Relaxed crystal structures

ScHTe (P-6m2), relaxed in r2SCAN:
{"group": "P-6m2", "cell": {"a": 3.795, "c": 4.018}, "sites": [["Sc", "1a", 0, 0, 0], ["H", "1c", "1/3", "2/3", 0], ["Te", "1f", "2/3", "1/3", 0.5]]}

CaHF (F-43m), relaxed in r2SCAN:
{"group": "F-43m", "cell": {"a": 5.424}, "sites": [["Ca", "4a", 0, 0, 0], ["F", "4c", 0.25, 0.25, 0.25], ["H", "4d", 0.75, 0.75, 0.75]]}

Mg3Ni2CuH3 (P-3m1), relaxed in r2SCAN:
{"group": "P-3m1", "cell": {"a": 4.463, "c": 5.449}, "sites": [["Cu", "1a", 0, 0, 0], ["Ni", "2d", "1/3", "2/3", 0.3213], ["Mg", "1b", 0, 0, 0.5], ["Mg", "2d", "1/3", "2/3", 0.841], ["H", "3f", 0.5, 0, 0.5]]}

Mg3Pd2AuH3 (P-3m1), relaxed in r2SCAN:
{"group": "P-3m1", "cell": {"a": 4.667, "c": 5.77}, "sites": [["Au", "1a", 0, 0, 0], ["Pd", "2d", "1/3", "2/3", 0.301], ["Mg", "1b", 0, 0, 0.5], ["Mg", "2d", "1/3", "2/3", 0.8342], ["H", "3f", 0.5, 0, 0.5]]}

Mg3Pd2AuH3 (P4/mmm), relaxed in r2SCAN:
{"group": "P4/mmm", "cell": {"a": 3.152, "c": 10.926}, "sites": [["Au", "1a", 0, 0, 0], ["Pd", "2g", 0, 0, 0.3372], ["Mg", "1d", 0.5, 0.5, 0.5], ["Mg", "2h", 0.5, 0.5, 0.1798], ["H", "1b", 0, 0, 0.5], ["H", "2g", 0, 0, 0.1801]]}

Mg3Pd2Au2H2 (I4/mmm), relaxed in r2SCAN:
{"group": "I4/mmm", "cell": {"a": 3.021, "c": 26.53}, "sites": [["Mg", "2a", 0, 0, 0], ["Mg", "4e", 0, 0, 0.1392], ["Au", "4e", 0, 0, 0.4298], ["Pd", "4e", 0, 0, 0.2909], ["H", "4e", 0, 0, 0.2192]]}

Mg3Pd2AuH3 (Pmmm), relaxed in r2SCAN:
{"group": "Pmmm", "cell": {"a": 3.495, "b": 3.256, "c": 9.664}, "sites": [["Au", "1a", 0, 0, 0], ["Pd", "2q", 0, 0, 0.319], ["Mg", "1h", 0.5, 0.5, 0.5], ["Mg", "2t", 0.5, 0.5, 0.1583], ["H", "1c", 0, 0, 0.5], ["H", "2s", 0.5, 0, 0.3203]]}

Mg3Pd2AuH3 (P2/m), relaxed in r2SCAN:
{"group": "P2/m", "cell": {"a": 4.592, "b": 3.492, "c": 7.262, "beta": 109.2}, "sites": [["Au", "1a", 0, 0, 0], ["Pd", "2m", 0.3131, 0, 0.6731], ["Mg", "1e", 0.5, 0.5, 0], ["Mg", "2n", 0.833, 0.5, 0.6798], ["H", "1g", 0.5, 0, 0.5], ["H", "2n", 0.3062, 0.5, 0.6685]]}

Mg3Pd2AuH3 (P-4m2), relaxed in r2SCAN:
{"group": "P-4m2", "cell": {"a": 3.41, "c": 9.584}, "sites": [["Au", "1a", 0, 0, 0], ["Pd", "2e", 0, 0, 0.3167], ["Mg", "1c", 0.5, 0.5, 0.5], ["Mg", "2f", 0.5, 0.5, 0.1584], ["H", "1d", 0, 0, 0.5], ["H", "2g", 0, 0.5, 0.3104]]}

Mg3Pd2AgH3 (Pmmm), relaxed in r2SCAN:
{"group": "Pmmm", "cell": {"a": 3.503, "b": 3.228, "c": 9.827}, "sites": [["Ag", "1a", 0, 0, 0], ["Pd", "2q", 0, 0, 0.3217], ["Mg", "1h", 0.5, 0.5, 0.5], ["Mg", "2t", 0.5, 0.5, 0.1629], ["H", "1c", 0, 0, 0.5], ["H", "2s", 0.5, 0, 0.3188]]}

Mg3Pt2AuH3 (Pmmm), relaxed in r2SCAN:
{"group": "Pmmm", "cell": {"a": 3.551, "b": 3.198, "c": 9.664}, "sites": [["Au", "1a", 0, 0, 0], ["Pt", "2q", 0, 0, 0.3169], ["Mg", "1h", 0.5, 0.5, 0.5], ["Mg", "2t", 0.5, 0.5, 0.1593], ["H", "1c", 0, 0, 0.5], ["H", "2s", 0.5, 0, 0.3207]]}

Mg3Pd2AuH3 (Pmmm), relaxed in PBE:
{"group": "Pmmm", "cell": {"a": 3.527, "b": 3.267, "c": 9.805}, "sites": [["Au", "1a", 0, 0, 0], ["Pd", "2q", 0, 0, 0.3202], ["Mg", "1h", 0.5, 0.5, 0.5], ["Mg", "2t", 0.5, 0.5, 0.1577], ["H", "1c", 0, 0, 0.5], ["H", "2s", 0.5, 0, 0.3189]]}

Mg3Ni2AuH3 (Pmmm), relaxed in PBE:
{"group": "Pmmm", "cell": {"a": 3.28, "b": 3.267, "c": 9.491}, "sites": [["Au", "1a", 0, 0, 0], ["Ni", "2q", 0, 0, 0.3281], ["Mg", "1h", 0.5, 0.5, 0.5], ["Mg", "2t", 0.5, 0.5, 0.1713], ["H", "1c", 0, 0, 0.5], ["H", "2s", 0.5, 0, 0.327]]}
